Relaxed point defects in Ba3Sn2S7 (P21/c)

Each is one defect in a periodic cell, named by the atoms that it adds and removes. Nearby atoms may have rearranged, and its site needn't be the most stable one. Unless it was free, the lattice is the bulk crystal's, which may come from another functional.

Cr in place of one Sn atom (Ba24CrS56Sn15, charge +2), relaxed in r2SCAN+rVV10:
96
Lattice="11.0814 -6.7697 -0.0135 11.0814 6.7697 -0.0135 -3.52 0 18.4114" pbc="T T T"
Sn 3.262 -1.347 0.034
Sn 14.34 -1.349 0.018
S 9.04 -0.689 0.184
S 20.138 -0.682 0.172
S 16.378 -1.57 1.134
S 5.314 -1.529 1.129
S 12.765 -2.81 1.22
S 12.767 3.941 1.172
Ba 10.826 -5.249 1.964
Ba 10.845 1.482 1.964
Ba 4.511 1.88 2.03
Ba 15.584 1.853 1.981
S 7.703 -4.607 2.17
S 7.718 2.141 2.189
Ba 7.809 -1.491 3.03
Ba 18.929 -1.502 2.993
S 2.138 0.33 3.513
Sn 12.892 4.763 3.524
Sn 12.889 -2 3.583
S 13.224 0.329 3.584
S 10.778 3.844 4.187
S 10.812 -2.937 4.326
S 14.73 3.634 4.489
S 14.667 -3.148 4.632
S 16.792 0.212 4.63
S 5.688 0.221 4.691
S 9.657 -6.339 4.962
S 9.658 0.438 4.998
S 7.184 -3.073 5.649
Sn 7.533 1.37 5.597
Sn 18.623 1.37 5.554
S 7.199 3.699 5.619
Ba 12.578 -4.995 6.114
Ba 12.584 2.018 6.104
S 1.61 -1.302 7.012
Ba 15.982 -1.522 7.12
Ba 9.514 -1.87 7.193
Ba 4.818 -1.557 7.167
Ba 9.549 4.858 7.193
S 12.721 -1.131 7.322
S 18.769 0.572 7.948
S 7.673 0.59 8
S 15.077 1.807 8.033
S 3.961 1.839 8.111
S 11.354 2.676 9
S 11.602 -3.798 9.067
Sn 6.045 1.995 9.146
Sn 17.152 1.995 9.089
Cr 12.51 -1.923 9.217
Sn 12.549 4.743 9.254
S 7.281 -2.731 9.409
S 7.142 4.112 9.37
S 14.296 -1.996 10.205
S 3.544 -1.877 10.331
S 11.196 -0.661 10.304
S -0.046 -0.489 10.416
Ba 9.052 1.902 11.135
Ba 8.969 -4.951 11.228
Ba 13.821 1.687 11.198
S 16.956 1.151 11.311
Ba 2.758 1.448 11.28
S 5.949 1.232 11.392
Ba 6.05 -1.878 12.249
Ba 6.082 4.87 12.285
S 11.41 -3.789 12.69
S 11.411 3.091 12.698
Sn 11.18 -1.466 12.825
Sn 0.028 -1.347 12.818
S 9.081 -0.451 13.277
S 8.983 6.318 13.434
S 13.042 -0.275 13.597
S 1.858 -0.222 13.776
S 3.911 3.179 13.835
S 3.918 -3.597 13.866
S 7.854 -3.812 14.14
S 7.871 2.915 14.153
Sn 5.748 -4.752 14.813
S 5.419 -0.313 14.842
Sn 5.743 2.017 14.798
S 16.52 -0.315 14.85
Ba 10.868 1.496 15.323
Ba -0.277 1.508 15.4
S 10.95 -2.122 16.173
S 10.946 4.608 16.199
Ba 3.068 -1.854 16.416
Ba 14.178 -1.867 16.413
Ba 7.801 -1.473 16.415
Ba 7.82 5.255 16.438
S 5.874 -3.928 17.176
S 13.339 1.462 17.244
S 5.851 2.838 17.162
S 2.242 1.533 17.282
S -1.477 0.693 18.218
S 9.624 0.699 18.183
Sn 15.403 1.356 18.333
Sn 4.309 1.355 18.357

Cr in place of one Sn atom (Ba24CrS56Sn15, atomic moments summing to 1.8 μB), relaxed in r2SCAN+rVV10:
96
Lattice="11.0814 -6.7697 -0.0135 11.0814 6.7697 -0.0135 -3.52 0 18.4114" pbc="T T T"
Sn 14.328 -1.359 0.036
Sn 3.258 -1.37 0.053
S 9.042 -0.685 0.188
S 20.129 -0.684 0.174
S 5.322 -1.54 1.132
S 16.386 -1.537 1.128
S 12.762 -2.828 1.223
S 12.766 3.946 1.219
Ba 10.836 -5.281 1.997
Ba 10.837 1.494 1.965
Ba 4.504 1.845 2.037
Ba 15.585 1.846 2
S 7.707 -4.619 2.175
S 7.712 2.158 2.175
Ba 7.836 -1.509 3.049
Ba 18.905 -1.496 3.021
S 13.218 0.313 3.534
Sn 12.893 -2.018 3.596
S 2.135 0.327 3.587
Sn 12.892 4.762 3.594
S 10.781 3.818 4.223
S 10.79 -2.94 4.273
S 14.721 3.598 4.526
S 14.706 -3.167 4.569
S 5.718 0.208 4.67
S 16.777 0.213 4.665
S 9.635 -6.337 4.966
S 9.654 0.433 4.972
Sn 7.543 1.371 5.606
Sn 18.608 1.369 5.601
S 7.191 3.699 5.643
S 7.219 -3.068 5.675
Ba 12.584 1.881 6.14
Ba 12.563 -4.868 6.204
S 1.615 -1.226 7.004
Ba 15.899 -1.55 7.194
Ba 4.821 -1.544 7.17
S 12.714 -1.209 7.225
Ba 9.564 4.876 7.205
Ba 9.586 -1.864 7.263
S 7.701 0.592 7.997
S 18.763 0.579 7.984
S 4.029 1.746 8.035
S 15.114 1.813 8.016
S 11.353 2.712 8.97
Sn 6.074 -4.74 9.137
S 11.492 -3.876 9.063
Sn 6.061 2.002 9.139
Cr 12.548 -1.968 9.239
Sn 12.569 4.754 9.226
S 7.267 -2.685 9.407
S 7.212 4.084 9.379
S 3.558 -1.925 10.307
S 14.431 -1.93 10.262
S 11.115 -0.619 10.302
S -0.046 -0.506 10.401
Ba 13.793 1.525 11.142
Ba 9.076 1.846 11.128
Ba 9.065 -4.862 11.164
Ba 2.702 1.583 11.188
S 5.926 1.239 11.382
S 17.001 1.217 11.351
Ba 6.024 -1.875 12.247
Ba 5.987 4.883 12.212
Sn 11.164 -1.398 12.691
S 11.429 3.078 12.685
S 11.426 -3.737 12.771
Sn 0.041 -1.355 12.779
S 9.051 -0.456 13.34
S 9.011 6.344 13.402
S 1.877 -0.217 13.724
S 12.967 -0.228 13.671
S 3.895 -3.614 13.854
S 3.898 3.164 13.859
S 7.846 -3.813 14.15
S 7.856 2.958 14.131
Sn 5.737 -4.753 14.789
S 16.514 -0.318 14.837
Sn 5.751 2.028 14.785
S 5.432 -0.305 14.861
Ba 10.839 1.484 15.304
Ba -0.265 1.489 15.375
S 10.939 -2.15 16.21
S 10.941 4.604 16.212
Ba 3.063 -1.847 16.379
Ba 14.14 -1.844 16.367
Ba 7.818 -1.488 16.396
Ba 7.817 5.273 16.397
S 5.868 -3.933 17.165
S 5.866 2.838 17.164
S 2.24 1.522 17.285
S 13.329 1.501 17.257
S -1.467 0.68 18.23
S 9.615 0.695 18.183
Sn 4.314 1.361 18.348
Sn 15.4 1.36 18.331

Cr in place of one Sn atom (Ba24CrS56Sn15, charge -2, atomic moments summing to 3.2 μB), loosely relaxed in r2SCAN+rVV10:
96
Lattice="11.0814 -6.7697 -0.0135 11.0814 6.7697 -0.0135 -3.52 0 18.4114" pbc="T T T"
Sn 3.285 -1.388 0.088
Sn 14.345 -1.36 0.059
S 9.082 -0.659 0.215
S 20.188 -0.683 0.177
S 5.367 -1.602 1.133
S 12.749 -2.812 1.204
S 16.401 -1.598 1.153
S 12.804 3.952 1.282
Ba 10.881 -5.301 2.003
Ba 10.855 1.527 1.977
Ba 4.526 1.873 2.031
Ba 15.62 1.847 2.058
S 7.742 2.243 2.135
S 7.737 -4.654 2.181
Ba 18.93 -1.413 3.045
Ba 7.879 -1.536 3.084
S 13.228 0.31 3.482
Sn 12.868 -2.015 3.612
S 2.169 0.326 3.627
Sn 12.907 4.764 3.693
S 10.738 -2.94 4.16
S 10.776 3.833 4.247
S 14.698 -3.184 4.518
S 5.753 0.251 4.619
S 14.719 3.559 4.606
S 16.801 0.237 4.702
S 9.642 -6.285 4.983
S 9.653 0.43 4.952
Sn 7.568 1.426 5.577
S 7.202 3.748 5.623
S 7.237 -3.045 5.714
Sn 18.614 1.376 5.716
Ba 12.495 -4.772 6.236
Ba 12.557 1.716 6.181
S 12.644 -1.459 6.997
S 1.626 -1.16 7.017
Ba 4.862 -1.453 7.159
Ba 9.546 4.976 7.233
Ba 15.845 -1.573 7.252
Ba 9.582 -1.846 7.388
S 7.658 0.635 7.949
S 4.009 1.737 8.046
S 18.664 0.615 8.055
S 14.825 1.27 8.133
S 11.211 2.737 8.895
Sn 5.841 -4.445 9.002
S 11.382 -3.91 9.014
Cr 12.587 -1.984 9.189
Sn 6.036 2.018 9.161
Sn 12.577 4.673 9.185
S 7.217 4.076 9.398
S 7.477 -2.499 9.61
S 3.624 -2.244 10.159
S 11.144 -0.581 10.317
S 14.465 -1.93 10.399
S 0.073 -0.498 10.39
Ba 9.01 -4.877 10.998
Ba 13.788 1.375 11.136
Ba 9.038 1.77 11.107
Ba 2.623 1.744 11.151
S 16.971 1.371 11.274
S 5.862 1.201 11.381
Ba 5.981 -1.911 12.236
Ba 5.955 5.018 12.162
S 11.41 3.065 12.631
Sn 0.073 -1.361 12.739
Sn 11.143 -1.378 12.66
S 11.316 -3.728 12.75
S 9.062 -0.421 13.418
S 9.056 6.357 13.383
S 12.959 -0.288 13.734
S 1.923 -0.232 13.686
S 3.829 -3.627 13.899
S 3.903 3.196 13.863
S 7.852 3.001 14.085
S 7.835 -3.817 14.17
Sn 5.763 2.043 14.734
Sn 5.717 -4.74 14.762
S 5.466 -0.292 14.871
S 16.52 -0.308 14.876
Ba -0.228 1.476 15.337
Ba 10.891 1.5 15.282
S 10.961 -2.189 16.246
S 10.975 4.605 16.234
Ba 14.153 -1.853 16.386
Ba 3.098 -1.806 16.381
Ba 7.852 -1.494 16.387
Ba 7.855 5.282 16.36
S 5.904 2.848 17.131
S 5.837 -3.902 17.155
S 13.33 1.417 17.308
S 2.275 1.474 17.281
S -1.41 0.678 18.237
S 9.654 0.705 18.17
Sn 4.36 1.385 18.336
Sn 15.433 1.351 18.33

Cr in place of one Sn atom (Ba24CrS56Sn15, charge -4, atomic moments summing to 3.2 μB), relaxed in r2SCAN+rVV10:
96
Lattice="11.0814 -6.7697 -0.0135 11.0814 6.7697 -0.0135 -3.52 0 18.4114" pbc="T T T"
Sn 3.222 -1.321 0.044
Sn 14.388 -1.289 0.014
S 20.08 -0.665 0.164
S 9.596 -1.034 0.62
S 5.343 -1.285 1.051
S 16.432 -1.156 1.14
S 13.018 -2.928 1.203
S 12.868 3.912 1.281
Ba 10.707 1.514 1.798
Ba 10.78 -5.128 1.915
Ba 15.545 1.874 2.04
S 7.647 2.01 2.042
Ba 4.51 1.862 2.106
S 7.649 -4.592 2.155
Ba 18.892 -1.623 2.993
Ba 7.887 -1.478 3.032
S 13.129 0.339 3.429
Sn 12.89 -1.996 3.548
S 2.042 0.345 3.537
Sn 12.87 4.773 3.651
S 10.806 -2.96 4.208
S 10.774 3.795 4.252
S 14.737 -3.085 4.555
S 14.703 3.616 4.603
S 5.695 0.218 4.707
S 16.795 0.183 4.661
S 9.629 -6.329 4.883
S 9.644 0.417 4.991
Sn 18.616 1.34 5.627
Sn 7.55 1.386 5.576
S 7.259 -3.078 5.694
S 7.2 3.712 5.677
Ba 12.561 1.709 6.138
Ba 12.569 -4.775 6.183
S 12.684 -1.444 7.032
S 1.655 -1.143 7.061
Ba 4.894 -1.511 7.194
Ba 9.578 4.975 7.172
Ba 15.88 -1.537 7.258
Ba 9.621 -1.878 7.351
S 7.682 0.596 7.97
S 18.708 0.588 7.986
S 14.847 1.348 8.112
S 4.013 1.739 8.079
S 11.252 2.768 8.898
Sn 5.924 -4.508 8.999
S 11.396 -3.965 8.983
Sn 6.072 2.007 9.14
Cr 12.619 -2.045 9.205
Sn 12.609 4.701 9.235
S 7.269 4.063 9.39
S 7.546 -2.547 9.617
S 3.656 -2.182 10.226
S 11.197 -0.567 10.264
S 14.527 -1.955 10.391
S 0.12 -0.494 10.482
Ba 9.047 -4.92 11.031
Ba 13.849 1.385 11.146
Ba 9.1 1.793 11.114
S 17.032 1.275 11.242
Ba 2.678 1.696 11.205
S 5.917 1.235 11.375
Ba 5.999 4.898 12.187
Ba 6.089 -1.89 12.27
Sn 11.156 -1.376 12.605
S 11.361 -3.723 12.718
S 11.462 3.07 12.678
Sn 0.091 -1.36 12.856
S 9.045 -0.457 13.292
S 9.045 6.333 13.406
S 12.952 -0.266 13.686
S 3.934 -3.654 13.822
S 1.917 -0.19 13.803
S 3.946 3.129 13.897
S 7.869 2.907 14.11
S 7.87 -3.815 14.179
Sn 5.775 -4.797 14.758
S 16.53 -0.358 14.803
S 5.504 -0.337 14.902
Sn 5.78 2.022 14.917
Ba 10.783 1.418 15.28
Ba -0.259 1.632 15.425
S 10.896 -1.908 16.133
S 10.948 4.557 16.241
Ba 3.132 -1.942 16.367
Ba 14.152 -1.861 16.401
Ba 7.775 5.162 16.376
Ba 7.771 -1.519 16.593
S 5.858 -4 17.133
S 13.284 1.689 17.233
S 5.795 2.808 17.234
S 1.796 2.303 17.554
S -1.673 0.599 18.129
Sn 3.951 1.02 18.113
S 9.636 0.754 18.188
Sn 15.327 1.367 18.324

Cr in place of one Sn atom (Ba24CrS56Sn15, charge -3, atomic moments summing to 2.5 μB), loosely relaxed in r2SCAN+rVV10:
96
Lattice="11.0814 -6.7697 -0.0135 11.0814 6.7697 -0.0135 -3.52 0 18.4114" pbc="T T T"
Sn 14.338 -1.374 0.049
Sn 3.266 -1.391 0.086
S 9.064 -0.668 0.221
S 20.17 -0.686 0.178
S 5.344 -1.612 1.138
S 16.405 -1.552 1.135
S 12.756 -2.812 1.222
S 12.762 3.952 1.255
Ba 10.866 -5.286 1.991
Ba 10.836 1.506 1.987
Ba 15.607 1.829 2.021
Ba 4.506 1.871 2.012
S 7.72 2.241 2.128
S 7.725 -4.65 2.166
Ba 18.909 -1.407 3.048
Ba 7.869 -1.55 3.103
S 13.22 0.315 3.478
Sn 12.872 -2.012 3.633
S 2.149 0.318 3.603
Sn 12.87 4.756 3.666
S 10.74 -2.945 4.146
S 10.751 3.819 4.226
S 14.715 -3.186 4.506
S 5.714 0.244 4.547
S 14.691 3.539 4.55
S 16.801 0.296 4.682
S 9.62 -6.27 4.965
S 9.605 0.427 4.977
Sn 7.503 1.402 5.585
S 7.173 3.737 5.61
Sn 18.611 1.416 5.744
S 7.292 -2.994 5.792
Ba 12.473 -4.769 6.208
Ba 12.562 1.7 6.199
S 12.675 -1.46 6.974
S 1.575 -1.179 6.997
Ba 4.759 -1.451 7.06
Ba 15.879 -1.48 7.243
Ba 9.5 4.996 7.224
Ba 9.612 -1.798 7.561
S 7.48 0.517 7.91
S 3.954 1.729 7.987
S 18.628 0.633 8.054
S 14.811 1.359 8.189
S 11.132 2.731 8.84
Sn 5.795 -4.294 8.984
S 11.441 -3.943 9.01
Sn 5.957 2.028 9.14
Cr 12.72 -2.049 9.181
Sn 12.507 4.648 9.171
S 7.259 4.003 9.366
S 3.54 -2.093 10.195
S 14.637 -2.044 10.342
S 8.242 -1.942 10.276
S 11.465 -0.497 10.334
S -0.013 -0.516 10.36
Ba 9.016 -4.777 11
Ba 8.977 1.365 10.971
Ba 2.607 1.642 11.148
Ba 13.864 1.435 11.235
S 17.01 1.444 11.281
S 5.801 1.212 11.363
Ba 6.005 -1.915 12.203
Ba 6.049 5.005 12.153
S 11.273 3.006 12.518
Sn 11.143 -1.396 12.631
Sn -0.006 -1.421 12.694
S 11.373 -3.737 12.764
S 9.014 6.348 13.387
S 9.13 -0.408 13.542
S 1.856 -0.319 13.668
S 12.975 -0.326 13.752
S 3.829 -3.623 13.936
S 3.909 3.196 13.857
S 7.849 2.956 14.098
S 7.848 -3.824 14.201
Sn 5.73 -4.755 14.747
Sn 5.751 2.028 14.731
S 5.449 -0.311 14.87
S 16.522 -0.322 14.871
Ba 10.934 1.529 15.239
Ba -0.25 1.434 15.307
S 10.964 4.627 16.229
S 10.961 -2.255 16.268
Ba 14.137 -1.854 16.346
Ba 3.089 -1.823 16.39
Ba 7.857 -1.491 16.372
Ba 7.836 5.252 16.35
S 5.884 2.838 17.136
S 5.859 -3.917 17.157
S 2.258 1.453 17.276
S 13.33 1.457 17.301
S -1.424 0.675 18.233
S 9.661 0.7 18.152
Sn 4.344 1.378 18.332
Sn 15.433 1.356 18.316

Cr in place of one Sn atom (Ba24CrS56Sn15, charge -1, atomic moments summing to 2.5 μB), loosely relaxed in r2SCAN+rVV10:
96
Lattice="11.0814 -6.7697 -0.0135 11.0814 6.7697 -0.0135 -3.52 0 18.4114" pbc="T T T"
Sn 3.261 -1.379 0.069
Sn 14.325 -1.367 0.053
S 9.049 -0.68 0.195
S 20.129 -0.684 0.175
S 5.329 -1.56 1.141
S 16.398 -1.525 1.126
S 12.769 -2.837 1.231
S 12.767 3.952 1.247
Ba 10.848 -5.298 2.001
Ba 10.835 1.504 1.964
Ba 4.499 1.844 2.047
Ba 15.593 1.843 2.014
S 7.711 -4.627 2.179
S 7.709 2.171 2.173
Ba 18.899 -1.488 3.038
Ba 7.854 -1.519 3.064
S 13.217 0.305 3.494
Sn 12.877 -2.022 3.622
S 2.137 0.32 3.62
Sn 12.894 4.755 3.641
S 10.755 -2.95 4.213
S 10.783 3.799 4.247
S 14.715 -3.17 4.548
S 14.714 3.564 4.556
S 5.726 0.21 4.666
S 16.774 0.207 4.679
S 9.63 -6.338 4.967
S 9.652 0.431 4.965
Sn 7.548 1.376 5.61
Sn 18.605 1.365 5.618
S 7.237 -3.069 5.691
S 7.181 3.702 5.659
Ba 12.579 1.767 6.15
Ba 12.536 -4.802 6.239
S 1.623 -1.183 7.013
S 12.693 -1.341 7.071
Ba 4.822 -1.541 7.165
Ba 15.852 -1.548 7.232
Ba 9.575 4.888 7.206
Ba 9.63 -1.861 7.313
S 7.678 0.589 7.996
S 18.75 0.579 7.998
S 4.032 1.783 8.044
S 15.116 1.755 7.998
S 11.333 2.704 8.938
S 11.37 -3.903 9.001
Sn 6.053 -4.735 9.148
Cr 12.592 -1.98 9.228
Sn 6.065 2.02 9.153
Sn 12.577 4.728 9.211
S 7.225 -2.667 9.392
S 7.247 4.082 9.387
S 3.576 -2.035 10.271
S 11.097 -0.602 10.309
S 14.511 -1.82 10.355
S -0.015 -0.518 10.394
Ba 9.098 -4.839 11.099
Ba 13.786 1.431 11.119
Ba 2.661 1.703 11.14
Ba 9.079 1.819 11.118
S 5.903 1.242 11.389
S 17.021 1.252 11.371
Ba 5.999 -1.874 12.242
Ba 5.984 4.905 12.191
Sn 11.152 -1.36 12.666
S 11.434 3.075 12.673
S 11.407 -3.704 12.772
Sn 0.061 -1.354 12.763
S 9.038 -0.442 13.371
S 9.034 6.359 13.388
S 1.904 -0.205 13.689
S 12.95 -0.225 13.708
S 3.885 -3.617 13.857
S 3.899 3.177 13.869
S 7.842 -3.805 14.148
S 7.859 2.967 14.135
Sn 5.736 -4.745 14.786
S 16.516 -0.312 14.838
Sn 5.753 2.037 14.781
S 5.443 -0.299 14.869
Ba 10.833 1.493 15.299
Ba -0.247 1.485 15.352
S 10.943 -2.166 16.229
S 10.946 4.611 16.218
Ba 3.067 -1.837 16.369
Ba 14.134 -1.828 16.363
Ba 7.831 -1.492 16.391
Ba 7.822 5.284 16.382
S 5.868 -3.924 17.166
S 5.867 2.845 17.166
S 2.242 1.502 17.291
S 13.33 1.513 17.263
S -1.451 0.677 18.231
S 9.619 0.692 18.179
Sn 15.405 1.365 18.332
Sn 4.319 1.365 18.35

Cr in place of one Sn atom (Ba24CrS56Sn15, charge +1, atomic moments summing to 1 μB), relaxed in r2SCAN+rVV10:
96
Lattice="11.0814 -6.7697 -0.0135 11.0814 6.7697 -0.0135 -3.52 0 18.4114" pbc="T T T"
Sn 3.263 -1.357 0.04
Sn 14.339 -1.356 0.027
S 9.047 -0.69 0.184
S 20.143 -0.679 0.177
S 16.384 -1.571 1.134
S 5.321 -1.538 1.128
S 12.756 -2.808 1.222
S 12.765 3.946 1.19
Ba 10.834 -5.254 1.982
Ba 10.846 1.483 1.962
Ba 15.586 1.849 1.989
Ba 4.509 1.866 2.031
S 7.708 -4.607 2.171
S 7.717 2.146 2.183
Ba 7.823 -1.495 3.038
Ba 18.925 -1.499 3.004
S 2.136 0.331 3.55
Sn 12.897 -2.007 3.591
S 13.227 0.323 3.569
Sn 12.891 4.765 3.552
S 10.778 3.833 4.197
S 10.808 -2.931 4.313
S 14.721 3.616 4.506
S 14.691 -3.165 4.593
S 16.792 0.217 4.641
S 5.703 0.216 4.682
S 9.65 -6.334 4.966
S 9.655 0.443 4.979
Sn 7.538 1.375 5.599
Sn 18.62 1.377 5.576
S 7.191 3.703 5.626
S 7.205 -3.064 5.662
Ba 12.569 1.956 6.127
Ba 12.574 -4.931 6.16
S 1.608 -1.261 7.005
Ba 15.929 -1.53 7.135
Ba 9.556 -1.853 7.228
Ba 4.818 -1.55 7.17
Ba 9.549 4.868 7.201
S 12.719 -1.157 7.311
S 7.696 0.601 7.998
S 18.762 0.576 7.963
S 15.089 1.81 8.02
S 3.993 1.778 8.076
S 11.342 2.706 8.988
Sn 6.068 -4.756 9.114
S 11.53 -3.839 9.062
Sn 6.051 1.997 9.139
Cr 12.537 -1.976 9.25
Sn 12.551 4.755 9.239
S 7.267 -2.706 9.405
S 7.151 4.109 9.368
S 14.347 -1.966 10.269
S 3.543 -1.898 10.321
S 11.171 -0.647 10.307
S -0.048 -0.487 10.41
Ba 9.062 1.865 11.132
Ba 9.008 -4.903 11.2
Ba 2.731 1.502 11.239
Ba 13.802 1.62 11.162
S 16.973 1.185 11.327
S 5.939 1.236 11.386
Ba 6.034 -1.878 12.248
Ba 6.055 4.878 12.26
S 11.418 -3.774 12.728
Sn 11.159 -1.44 12.732
S 11.415 3.084 12.69
Sn 0.032 -1.351 12.798
S 9.06 -0.455 13.315
S 8.995 6.331 13.418
S 13.008 -0.272 13.61
S 1.867 -0.226 13.753
S 3.909 3.175 13.842
S 3.903 -3.611 13.86
S 7.848 -3.812 14.144
S 7.868 2.932 14.146
Sn 5.742 -4.753 14.803
Sn 5.747 2.024 14.791
S 5.425 -0.309 14.854
S 16.52 -0.318 14.851
Ba 10.867 1.475 15.306
Ba -0.269 1.499 15.387
S 10.947 -2.138 16.193
S 10.946 4.602 16.204
Ba 3.068 -1.853 16.397
Ba 14.159 -1.858 16.388
Ba 7.816 -1.478 16.402
Ba 7.822 5.259 16.421
S 5.869 -3.926 17.169
S 5.856 2.838 17.163
S 2.246 1.521 17.283
S 13.337 1.467 17.253
S -1.47 0.688 18.224
S 9.63 0.699 18.186
Sn 15.406 1.358 18.332
Sn 4.315 1.354 18.354

K in place of one Ba atom (Ba23KS56Sn16, charge -1), relaxed in r2SCAN+rVV10:
96
Lattice="11.0814 -6.7697 -0.0135 11.0814 6.7697 -0.0135 -3.52 0 18.4114" pbc="T T T"
Sn 3.275 -1.354 0.034
Sn 14.313 -1.369 0.071
S 20.044 -0.749 0.087
S 9.038 -0.678 0.209
S 5.342 -1.539 1.111
S 16.391 -1.5 1.127
S 12.739 -2.847 1.187
S 12.799 3.926 1.185
K 10.825 -5.311 1.971
Ba 10.835 1.511 1.966
Ba 15.586 1.84 1.981
Ba 4.473 1.852 2.006
S 7.688 -4.685 2.208
S 7.707 2.216 2.171
Ba 7.858 -1.582 3.04
Ba 18.973 -1.414 3.004
S 2.148 0.312 3.52
S 13.209 0.299 3.515
Sn 12.84 -2.037 3.555
Sn 12.905 4.771 3.552
S 10.743 -2.933 4.247
S 10.794 3.829 4.209
S 14.682 -3.17 4.515
S 14.72 3.587 4.51
S 5.714 0.194 4.629
S 16.771 0.212 4.674
S 9.641 0.438 4.95
S 9.629 -6.342 5.055
Sn 7.527 1.375 5.558
Sn 18.6 1.354 5.632
S 7.189 3.708 5.611
S 7.189 -3.082 5.69
Ba 12.535 -4.91 6.079
Ba 12.585 1.892 6.118
S 1.611 -1.246 7.015
S 12.705 -1.204 7.021
Ba 15.893 -1.56 7.148
Ba 9.587 -1.883 7.193
Ba 4.811 -1.533 7.151
Ba 9.561 4.855 7.211
S 7.647 0.566 7.949
S 18.687 0.539 8.012
S 3.994 1.85 8.047
S 15.074 1.877 8.064
S 11.377 -4.076 8.98
S 11.375 2.686 8.999
Sn 6.061 2.003 9.124
Sn 6.054 -4.732 9.16
Sn 12.57 -2.024 9.242
Sn 12.569 4.741 9.239
S 7.274 -2.691 9.405
S 7.257 4.055 9.387
S 14.634 -1.867 10.324
S 3.552 -1.84 10.329
S -0.08 -0.562 10.427
S 10.996 -0.56 10.412
Ba 9.063 -4.881 11.168
Ba 2.734 1.543 11.21
Ba 13.811 1.54 11.201
Ba 9.059 1.888 11.177
S 5.933 1.222 11.369
S 17.009 1.241 11.384
Ba 6.057 4.885 12.243
Ba 6.055 -1.88 12.252
S 11.442 -3.699 12.722
S 11.438 3.069 12.729
Sn 0.045 -1.366 12.81
Sn 11.121 -1.367 12.79
S 9.016 -0.427 13.433
S 9.02 6.35 13.429
S 1.884 -0.213 13.733
S 12.963 -0.22 13.715
S 3.912 -3.592 13.843
S 3.932 3.164 13.877
S 7.856 -3.813 14.16
S 7.87 2.967 14.161
Sn 5.738 -4.74 14.807
S 16.525 -0.307 14.82
Sn 5.77 2.018 14.816
S 5.454 -0.317 14.87
Ba -0.238 1.514 15.373
Ba 10.847 1.496 15.367
S 10.953 -2.143 16.227
S 10.956 4.597 16.195
Ba 3.081 -1.866 16.4
Ba 14.158 -1.824 16.398
Ba 7.823 -1.514 16.448
Ba 7.821 5.306 16.44
S 5.855 -3.92 17.162
S 13.363 1.556 17.248
S 5.918 2.813 17.186
S 2.273 1.536 17.266
S -1.437 0.685 18.202
S 9.606 0.691 18.19
Sn 4.323 1.375 18.368
Sn 15.427 1.354 18.365

K in place of one Ba atom (Ba23KS56Sn16, charge +1), loosely relaxed in r2SCAN+rVV10:
96
Lattice="11.0814 -6.7697 -0.0135 11.0814 6.7697 -0.0135 -3.52 0 18.4114" pbc="T T T"
Sn 3.343 -1.342 0.008
Sn 14.317 -1.345 0.082
S 9.078 -0.688 0.229
S 20.149 -0.747 0.19
S 16.396 -1.555 1.117
S 12.809 3.973 1.143
S 12.712 -2.815 1.186
S 5.35 -1.594 1.165
Ba 10.87 -5.316 2.002
Ba 10.831 1.562 1.974
Ba 4.515 1.875 1.974
Ba 15.582 1.85 1.986
S 7.709 2.25 2.085
S 7.719 -4.7 2.205
Ba 7.891 -1.57 3.049
Ba 18.875 -1.418 3.033
S 13.198 0.316 3.492
Sn 12.93 4.779 3.536
Sn 12.853 -2.01 3.564
S 2.181 0.338 3.588
S 10.757 -2.968 4.218
S 10.83 3.869 4.221
S 14.669 -3.201 4.477
S 5.772 0.256 4.504
S 14.768 3.643 4.486
S 16.653 0.264 4.677
S 9.69 0.45 4.903
S 9.551 -6.304 5.072
Sn 7.582 1.39 5.505
Sn 18.495 1.391 5.632
S 7.219 3.711 5.571
S 7.183 -3.037 5.714
Ba 12.711 1.895 6.122
Ba 12.521 -4.867 6.155
Ba 4.847 -1.32 6.999
S 12.723 -1.195 7
Ba 15.912 -1.715 7.093
S 1.647 -1.195 7.143
Ba 9.602 -1.847 7.202
Ba 9.525 4.859 7.193
S 7.642 0.564 7.878
S 4.044 1.892 7.913
S 18.38 0.541 7.986
S 14.879 2.711 8.48
S 11.357 2.582 8.934
S 11.38 -4.036 8.979
Sn 6.046 1.978 9.103
Sn 6.011 -4.544 9.218
Sn 12.597 -1.996 9.24
Sn 12.454 4.665 9.282
S 7.256 4.014 9.383
S 7.372 -2.604 9.477
S 14.707 -1.635 10.199
S -0.54 -0.848 10.233
S 11.024 -0.601 10.488
Ba 9.133 -4.864 11.134
Ba 9.001 1.757 11.102
K 2.838 1.954 11.063
S 2.977 -1.901 11.192
S 5.891 1.099 11.293
Ba 13.787 1.419 11.349
S 17.032 1.315 11.404
Ba 6.037 4.892 12.219
Ba 6.156 -1.918 12.332
Sn 10.895 5.195 12.548
S 2.16 -0.679 12.641
S 11.33 2.913 12.722
S 11.483 -3.771 12.766
Sn 11.123 -1.447 12.86
S 9.014 -0.469 13.461
S -1.96 -0.347 13.496
S 12.943 -0.279 13.818
S 3.931 3.195 13.861
S 3.973 -3.63 13.974
S 7.877 2.938 14.11
S 7.926 -3.863 14.237
Sn 5.753 2.012 14.749
Sn 5.816 -4.794 14.874
S 16.584 -0.354 14.869
S 5.386 -0.32 14.864
Ba 10.828 1.477 15.39
Ba -0.275 1.59 15.435
S 11.101 4.711 16.126
S 10.946 -2.135 16.254
Ba 14.185 -1.873 16.395
Ba 7.806 -1.467 16.432
Ba 7.864 5.216 16.437
Ba 3.225 -1.974 16.582
S 5.925 2.789 17.138
S 2.293 1.352 17.185
S 5.958 -3.994 17.259
S 13.374 1.516 17.27
S -1.429 0.685 18.233
S 9.612 0.71 18.216
Sn 4.347 1.349 18.312
Sn 15.429 1.298 18.358
